Relaxed structures from a DFT study of interstitial Al at the Lomer edge dislocation in Si (Fd-3m)

They can include metastable forms and reference structures, such as a clean host or a free molecule. Learned potentials proposed many of the starting structures, and made any amorphous part.

The defect in the dipole's cell (AlSi560, charge +1), relaxed in r2SCAN:
561
Lattice="19.118 -19.3038 -1.9265 19.1181 19.3038 1.9234 0 0 15.3992" pbc="T T T"
Si 19.222 -17.245 -0.001
Si 21.234 -15.86 -0.001
Si 17.409 -15.84 -0.001
Si 15.89 -11.695 0
Si 19.631 -11.74 -0.001
Si 23.476 -11.72 -0.001
Si 12.125 -11.572 0
Si 14.047 -10.306 0
Si 17.779 -10.329 0
Si 21.552 -10.342 -0.001
Si 25.454 -10.349 0
Si 8.282 -6.481 0
Si 12.114 -6.482 -0.001
Si 15.817 -6.322 -0.001
Si 19.512 -6.201 -0.004
Si 23.378 -6.165 -0.006
Si 27.381 -5.981 0.024
Si 31.34 -6.048 -0.018
Si 10.198 -5.242 -0.001
Si 6.503 -5.028 0
Si 13.893 -5.03 -0.001
Si 17.56 -4.819 -0.001
Si 21.367 -4.802 0
Si 25.268 -4.735 -0.011
Si 33.411 -4.75 -0.01
Si 29.417 -4.566 -0.014
Si 9.005 -1.247 -0.001
Si 11.383 -1.248 0
Si 5.433 -0.764 -0.001
Si 14.951 -0.763 -0.002
Si 1.578 -0.708 -0.002
Si 18.799 -0.701 -0.005
Si 22.645 -0.658 -0.008
Si 35.965 -0.668 -0.007
Si 32.067 -0.566 0
Si 18.889 -18.587 1.928
Si 17.59 -14.488 1.925
Si 21.408 -14.49 1.924
Si 19.54 -13.106 1.924
Si 23.405 -13.124 1.924
Si 15.825 -13.009 1.925
Si 10.197 -9.024 1.925
Si 14.046 -9.023 1.925
Si 17.776 -8.993 1.924
Si 21.547 -8.951 1.923
Si 25.454 -8.911 1.923
Si 29.324 -8.905 1.923
Si 8.268 -7.755 1.926
Si 12.125 -7.756 1.925
Si 15.887 -7.633 1.925
Si 19.617 -7.565 1.924
Si 23.464 -7.56 1.923
Si 27.388 -7.457 1.923
Si 10.196 -3.999 1.926
Si 6.603 -3.73 1.926
Si 13.787 -3.732 1.925
Si 17.333 -3.466 1.925
Si 21.092 -3.439 1.924
Si 24.9 -3.406 1.923
Si 33.739 -3.394 1.923
Si 29.907 -3.216 1.919
Si 8.515 -2.48 1.925
Si 11.876 -2.48 1.926
Si 5.022 -2.097 1.926
Si 15.364 -2.096 1.925
Si 19.115 -2.042 1.925
Si 22.9 -2.023 1.925
Si 31.943 -1.958 1.923
Si 35.733 -2.026 1.923
Si 26.236 -1.552 1.925
Al 28.577 -1.165 1.901
Si 7.947 1.902 1.925
Si 12.434 1.902 1.925
Si 3.956 2.027 1.925
Si 16.423 2.031 1.925
Si 20.27 2.068 1.924
Si 24.027 2.15 1.926
Si 34.546 2.099 1.922
Si 27.604 2.494 1.925
Si 30.99 2.463 1.925
Si 10.191 3.123 1.925
Si 6.056 3.353 1.925
Si 14.325 3.353 1.925
Si 18.261 3.45 1.925
Si 22.06 3.499 1.925
Si 25.671 3.726 1.924
Si 32.927 3.703 1.923
Si 29.308 3.989 1.924
Si 8.261 7.502 1.926
Si 12.131 7.498 1.925
Si 16.036 7.577 1.925
Si 19.87 7.575 1.924
Si 23.616 7.616 1.924
Si 27.382 7.734 1.924
Si 10.198 8.947 1.925
Si 14.062 8.943 1.924
Si 17.953 8.965 1.924
Si 21.728 8.979 1.924
Si 25.46 9.001 1.924
Si 29.313 8.999 1.923
Si 23.699 12.984 1.922
Si 16.161 13.121 1.914
Si 20.008 13.1 1.921
Si 18.156 14.493 1.922
Si 21.955 14.485 1.924
Si 15.891 -11.694 3.849
Si 19.631 -11.74 3.849
Si 23.476 -11.72 3.848
Si 17.78 -10.329 3.849
Si 21.552 -10.342 3.848
Si 25.454 -10.349 3.847
Si 27.381 -5.98 3.822
Si 21.366 -4.803 3.849
Si 32.066 -0.565 3.846
Si 28.115 1.182 3.78
Si 30.531 1.176 3.816
Si 33.013 5.004 3.848
Si 29.311 5.228 3.848
Si 21.736 10.314 3.849
Si 25.465 10.284 3.85
Si 19.896 11.739 3.85
Si 23.624 11.674 3.849
Si 12.155 11.83 3.85
Si 22.173 15.837 3.85
Si 20.384 17.251 3.85
Si 19.223 -17.245 3.853
Si 21.235 -15.86 3.85
Si 17.411 -15.841 3.852
Si 12.125 -11.572 3.852
Si 14.047 -10.307 3.852
Si 8.282 -6.482 3.853
Si 12.114 -6.483 3.852
Si 15.815 -6.324 3.853
Si 19.511 -6.202 3.852
Si 23.378 -6.165 3.853
Si 31.338 -6.046 3.863
Si 10.198 -5.243 3.851
Si 6.504 -5.029 3.852
Si 13.893 -5.031 3.851
Si 17.559 -4.82 3.85
Si 25.267 -4.735 3.857
Si 33.41 -4.749 3.856
Si 29.415 -4.563 3.857
Si 9.005 -1.246 3.851
Si 11.383 -1.247 3.851
Si 5.432 -0.763 3.852
Si 14.951 -0.762 3.851
Si 1.577 -0.707 3.854
Si 18.8 -0.7 3.854
Si 22.645 -0.656 3.857
Si 35.964 -0.668 3.853
Si 26.385 -0.394 3.931
Si 7.559 0.551 3.851
Si 12.825 0.552 3.851
Si 3.629 0.674 3.852
Si 16.749 0.679 3.852
Si 20.603 0.725 3.851
Si 34.158 0.77 3.853
Si 24.353 0.891 3.92
Si 10.192 4.585 3.85
Si 6.178 4.752 3.85
Si 14.206 4.751 3.851
Si 18.094 4.817 3.851
Si 21.895 4.845 3.855
Si 25.601 5.016 3.854
Si 8.235 6.053 3.85
Si 12.151 6.051 3.85
Si 16.099 6.177 3.851
Si 19.952 6.215 3.851
Si 23.674 6.307 3.852
Si 27.388 6.46 3.85
Si 31.234 6.459 3.85
Si 17.968 10.35 3.851
Si 14.074 10.375 3.85
Si 16.058 11.737 3.85
Si 18.412 15.851 3.85
Si 27.007 -1.862 5.746
Si 29.308 3.942 5.745
Si 18.871 -18.591 5.776
Si 17.591 -14.488 5.776
Si 21.408 -14.489 5.775
Si 19.539 -13.106 5.775
Si 23.405 -13.122 5.773
Si 15.822 -13.013 5.77
Si 10.197 -9.027 5.778
Si 14.042 -9.029 5.78
Si 17.773 -8.997 5.777
Si 21.545 -8.955 5.775
Si 25.457 -8.904 5.765
Si 29.32 -8.901 5.769
Si 8.27 -7.757 5.778
Si 12.124 -7.758 5.777
Si 15.884 -7.637 5.779
Si 19.614 -7.569 5.776
Si 23.459 -7.564 5.775
Si 27.389 -7.441 5.757
Si 10.195 -3.995 5.775
Si 6.591 -3.726 5.776
Si 13.799 -3.728 5.775
Si 17.369 -3.462 5.774
Si 21.183 -3.434 5.774
Si 25.125 -3.324 5.767
Si 33.502 -3.342 5.774
Si 29.33 -3.075 5.753
Si 8.509 -2.479 5.776
Si 11.882 -2.48 5.776
Si 5.001 -2.097 5.776
Si 15.386 -2.096 5.774
Si 19.17 -2.047 5.775
Si 23.015 -2.008 5.775
Si 35.604 -2.019 5.775
Si 31.608 -1.893 5.772
Si 7.947 1.902 5.776
Si 12.435 1.902 5.776
Si 3.956 2.027 5.777
Si 16.423 2.031 5.778
Si 20.271 2.067 5.78
Si 34.551 2.096 5.778
Si 23.997 2.175 5.837
Si 27.618 2.421 5.765
Si 30.995 2.424 5.767
Si 10.191 3.123 5.776
Si 6.056 3.353 5.776
Si 14.325 3.354 5.777
Si 18.261 3.447 5.777
Si 22.042 3.522 5.802
Si 25.696 3.691 5.763
Si 32.92 3.686 5.762
Si 8.261 7.502 5.774
Si 12.131 7.499 5.775
Si 16.036 7.577 5.776
Si 19.871 7.574 5.778
Si 23.614 7.619 5.776
Si 27.383 7.735 5.774
Si 10.198 8.947 5.774
Si 14.062 8.943 5.777
Si 17.954 8.965 5.777
Si 21.727 8.981 5.776
Si 25.461 9 5.776
Si 29.314 8.999 5.774
Si 23.7 12.983 5.777
Si 16.16 13.123 5.786
Si 20.009 13.099 5.779
Si 18.157 14.493 5.778
Si 21.955 14.484 5.776
Si 19.218 -17.247 7.699
Si 21.232 -15.86 7.699
Si 17.404 -15.846 7.698
Si 15.884 -11.705 7.7
Si 19.631 -11.74 7.699
Si 23.477 -11.716 7.696
Si 12.115 -11.597 7.701
Si 14.038 -10.323 7.701
Si 17.774 -10.335 7.701
Si 21.55 -10.341 7.7
Si 25.455 -10.343 7.694
Si 8.279 -6.479 7.701
Si 12.114 -6.48 7.7
Si 15.819 -6.319 7.7
Si 19.517 -6.199 7.699
Si 23.385 -6.156 7.695
Si 27.35 -6.007 7.692
Si 31.283 -6.015 7.693
Si 10.196 -5.241 7.7
Si 6.498 -5.027 7.701
Si 13.894 -5.029 7.7
Si 17.566 -4.819 7.699
Si 21.377 -4.804 7.698
Si 25.277 -4.725 7.693
Si 33.355 -4.736 7.698
Si 29.312 -4.543 7.688
Si 9.005 -1.245 7.7
Si 11.385 -1.246 7.701
Si 5.424 -0.764 7.701
Si 14.962 -0.764 7.7
Si 1.561 -0.709 7.702
Si 18.824 -0.705 7.701
Si 22.69 -0.661 7.702
Si 35.929 -0.668 7.7
Si 31.987 -0.55 7.701
Si 26.628 -0.539 7.696
Si 7.555 0.55 7.701
Si 12.831 0.55 7.7
Si 3.62 0.672 7.701
Si 16.764 0.675 7.7
Si 20.63 0.719 7.7
Si 24.489 0.78 7.703
Si 34.119 0.761 7.699
Si 28.118 1.22 7.705
Si 30.502 1.215 7.705
Si 10.192 4.587 7.7
Si 6.178 4.753 7.7
Si 14.206 4.752 7.702
Si 18.094 4.817 7.702
Si 21.888 4.853 7.722
Si 25.613 5.003 7.691
Si 33.012 4.994 7.69
Si 29.306 5.194 7.684
Si 8.235 6.054 7.7
Si 12.15 6.052 7.701
Si 16.098 6.177 7.702
Si 19.947 6.222 7.711
Si 23.682 6.297 7.695
Si 27.396 6.449 7.693
Si 31.226 6.438 7.689
Si 17.968 10.349 7.704
Si 21.739 10.311 7.704
Si 25.468 10.281 7.703
Si 14.077 10.369 7.708
Si 16.059 11.731 7.707
Si 19.898 11.735 7.704
Si 23.627 11.672 7.702
Si 12.16 11.82 7.71
Si 22.137 15.842 7.7
Si 18.322 15.865 7.701
Si 20.333 17.253 7.7
Si 18.871 -18.591 9.623
Si 17.59 -14.489 9.621
Si 21.409 -14.487 9.622
Si 19.539 -13.107 9.622
Si 23.408 -13.119 9.622
Si 15.822 -13.015 9.63
Si 10.196 -9.026 9.623
Si 14.043 -9.027 9.62
Si 17.775 -8.995 9.623
Si 21.549 -8.948 9.623
Si 25.451 -8.911 9.623
Si 29.313 -8.902 9.623
Si 8.268 -7.756 9.624
Si 12.124 -7.757 9.623
Si 15.886 -7.635 9.622
Si 19.617 -7.566 9.623
Si 23.464 -7.555 9.623
Si 27.377 -7.456 9.623
Si 10.195 -3.995 9.625
Si 6.589 -3.725 9.625
Si 13.801 -3.728 9.624
Si 17.374 -3.462 9.624
Si 21.194 -3.434 9.623
Si 25.142 -3.336 9.623
Si 33.483 -3.342 9.623
Si 29.314 -3.092 9.622
Si 8.508 -2.479 9.625
Si 11.883 -2.48 9.625
Si 4.997 -2.098 9.626
Si 15.39 -2.097 9.624
Si 19.179 -2.05 9.624
Si 23.033 -2.016 9.624
Si 35.589 -2.021 9.623
Si 27.036 -1.892 9.623
Si 31.584 -1.899 9.623
Si 7.946 1.902 9.625
Si 12.439 1.901 9.625
Si 3.953 2.027 9.625
Si 16.432 2.028 9.624
Si 20.285 2.061 9.624
Si 24.077 2.109 9.624
Si 34.538 2.094 9.622
Si 27.612 2.466 9.624
Si 31.004 2.458 9.624
Si 10.191 3.123 9.625
Si 6.054 3.353 9.625
Si 14.33 3.352 9.625
Si 18.272 3.444 9.624
Si 22.09 3.473 9.624
Si 25.694 3.712 9.624
Si 32.926 3.702 9.623
Si 29.311 3.967 9.623
Si 8.26 7.505 9.624
Si 12.127 7.501 9.625
Si 16.035 7.577 9.629
Si 19.863 7.587 9.627
Si 23.627 7.605 9.625
Si 27.391 7.72 9.624
Si 14.061 8.941 9.631
Si 10.194 8.952 9.623
Si 17.948 8.971 9.629
Si 21.735 8.972 9.626
Si 25.469 8.991 9.625
Si 29.315 8.992 9.624
Si 23.691 12.988 9.624
Si 16.127 13.14 9.626
Si 19.991 13.106 9.625
Si 18.13 14.497 9.625
Si 21.942 14.485 9.625
Si 19.223 -17.245 11.545
Si 21.235 -15.859 11.546
Si 17.41 -15.841 11.546
Si 15.89 -11.695 11.549
Si 19.631 -11.741 11.547
Si 23.478 -11.717 11.55
Si 12.125 -11.572 11.547
Si 14.048 -10.307 11.546
Si 17.779 -10.33 11.548
Si 21.552 -10.342 11.546
Si 8.279 -6.48 11.549
Si 12.113 -6.481 11.548
Si 15.818 -6.322 11.547
Si 19.517 -6.199 11.548
Si 10.196 -5.242 11.549
Si 6.498 -5.028 11.549
Si 13.894 -5.03 11.548
Si 17.565 -4.821 11.548
Si 21.377 -4.805 11.549
Si 33.355 -4.736 11.549
Si 9.005 -1.245 11.549
Si 11.385 -1.247 11.55
Si 5.424 -0.764 11.55
Si 14.962 -0.763 11.548
Si 1.561 -0.709 11.549
Si 18.824 -0.706 11.548
Si 22.69 -0.661 11.545
Si 35.929 -0.667 11.545
Si 31.987 -0.55 11.545
Si 7.554 0.55 11.549
Si 12.831 0.55 11.549
Si 3.62 0.672 11.55
Si 16.764 0.675 11.549
Si 20.63 0.719 11.548
Si 24.489 0.78 11.545
Si 34.119 0.761 11.545
Si 28.118 1.22 11.543
Si 30.502 1.215 11.543
Si 10.191 4.587 11.549
Si 6.178 4.753 11.549
Si 14.205 4.752 11.549
Si 18.097 4.814 11.547
Si 21.889 4.852 11.527
Si 8.235 6.055 11.549
Si 12.148 6.052 11.549
Si 16.101 6.171 11.549
Si 19.948 6.219 11.539
Si 21.733 10.314 11.546
Si 25.465 10.283 11.546
Si 14.059 10.386 11.549
Si 19.89 11.738 11.548
Si 23.623 11.673 11.547
Si 12.132 11.844 11.549
Si 22.131 15.842 11.549
Si 18.311 15.866 11.549
Si 20.325 17.251 11.549
Si 25.456 -10.343 11.552
Si 23.385 -6.156 11.551
Si 27.35 -6.008 11.553
Si 31.283 -6.016 11.553
Si 25.277 -4.726 11.552
Si 29.313 -4.544 11.556
Si 26.628 -0.539 11.55
Si 25.615 5.002 11.557
Si 33.011 4.993 11.556
Si 29.306 5.193 11.563
Si 23.683 6.295 11.554
Si 27.397 6.448 11.555
Si 31.226 6.437 11.558
Si 17.958 10.357 11.551
Si 16.044 11.743 11.551
Si 23.997 2.175 13.412
Si 22.042 3.521 13.448
Si 18.89 -18.588 13.47
Si 17.59 -14.487 13.472
Si 21.408 -14.489 13.473
Si 19.54 -13.106 13.473
Si 23.405 -13.123 13.473
Si 15.825 -13.008 13.474
Si 10.196 -9.024 13.474
Si 14.045 -9.023 13.472
Si 17.775 -8.995 13.473
Si 21.545 -8.955 13.471
Si 25.458 -8.905 13.48
Si 29.321 -8.902 13.476
Si 8.268 -7.756 13.474
Si 12.125 -7.757 13.473
Si 15.887 -7.634 13.472
Si 19.616 -7.568 13.472
Si 23.459 -7.564 13.471
Si 27.389 -7.442 13.488
Si 10.196 -3.996 13.474
Si 6.591 -3.727 13.474
Si 13.799 -3.729 13.473
Si 17.369 -3.463 13.472
Si 21.184 -3.434 13.473
Si 25.125 -3.325 13.478
Si 33.503 -3.343 13.472
Si 29.331 -3.077 13.491
Si 8.509 -2.479 13.473
Si 11.882 -2.48 13.474
Si 5.001 -2.097 13.475
Si 15.386 -2.096 13.473
Si 19.17 -2.048 13.473
Si 23.015 -2.008 13.472
Si 35.605 -2.019 13.47
Si 27.006 -1.863 13.499
Si 31.608 -1.894 13.473
Si 7.947 1.902 13.474
Si 12.435 1.902 13.473
Si 3.956 2.027 13.473
Si 16.423 2.03 13.471
Si 20.271 2.065 13.47
Si 34.55 2.096 13.466
Si 27.619 2.419 13.484
Si 30.994 2.424 13.481
Si 10.19 3.124 13.473
Si 6.056 3.354 13.473
Si 14.324 3.353 13.473
Si 18.262 3.445 13.473
Si 25.697 3.689 13.485
Si 32.92 3.686 13.485
Si 29.307 3.941 13.503
Si 8.26 7.504 13.475
Si 12.128 7.5 13.474
Si 16.036 7.575 13.47
Si 19.872 7.572 13.469
Si 23.615 7.618 13.471
Si 27.383 7.734 13.473
Si 14.061 8.941 13.467
Si 10.195 8.951 13.475
Si 17.954 8.962 13.47
Si 21.727 8.98 13.47
Si 25.461 9 13.471
Si 29.314 8.999 13.472
Si 23.692 12.986 13.472
Si 16.127 13.14 13.475
Si 19.993 13.104 13.473
Si 18.131 14.496 13.473
Si 21.943 14.484 13.473
Si 26.381 -0.397 15.316
Si 24.35 0.892 15.33
Si 7.559 0.551 15.399
Si 12.825 0.552 15.398
Si 3.63 0.674 15.399
Si 16.749 0.679 15.396
Si 20.603 0.724 15.398
Si 34.159 0.769 15.392
Si 30.533 1.176 15.433
Si 10.192 4.586 15.399
Si 6.178 4.752 15.399
Si 14.206 4.751 15.399
Si 18.094 4.817 15.397
Si 21.895 4.844 15.394
Si 25.601 5.016 15.393
Si 33.013 5.004 15.398
Si 29.311 5.229 15.398
Si 8.235 6.054 15.399
Si 12.15 6.051 15.399
Si 16.098 6.177 15.397
Si 19.952 6.214 15.398
Si 23.674 6.307 15.395
Si 27.388 6.46 15.397
Si 31.235 6.459 15.396
Si 17.971 10.345 15.394
Si 21.737 10.312 15.396
Si 25.465 10.283 15.397
Si 14.078 10.367 15.391
Si 16.061 11.728 15.39
Si 19.897 11.735 15.396
Si 23.625 11.673 15.396
Si 12.161 11.818 15.389
Si 22.137 15.841 15.398
Si 18.322 15.865 15.397
Si 20.333 17.252 15.397
Si 28.115 1.178 15.471
